Relaxed crystal structures

CuScTe2 (I-42d), relaxed in r2SCAN+rVV10:
{"group": "I-42d", "cell": {"a": 6.211, "c": 12.414}, "sites": [["Cu", "4a", 0, 0, 0], ["Sc", "4b", 0, 0, 0.5], ["Te", "8d", 0.2223, 0.25, 0.125]]}
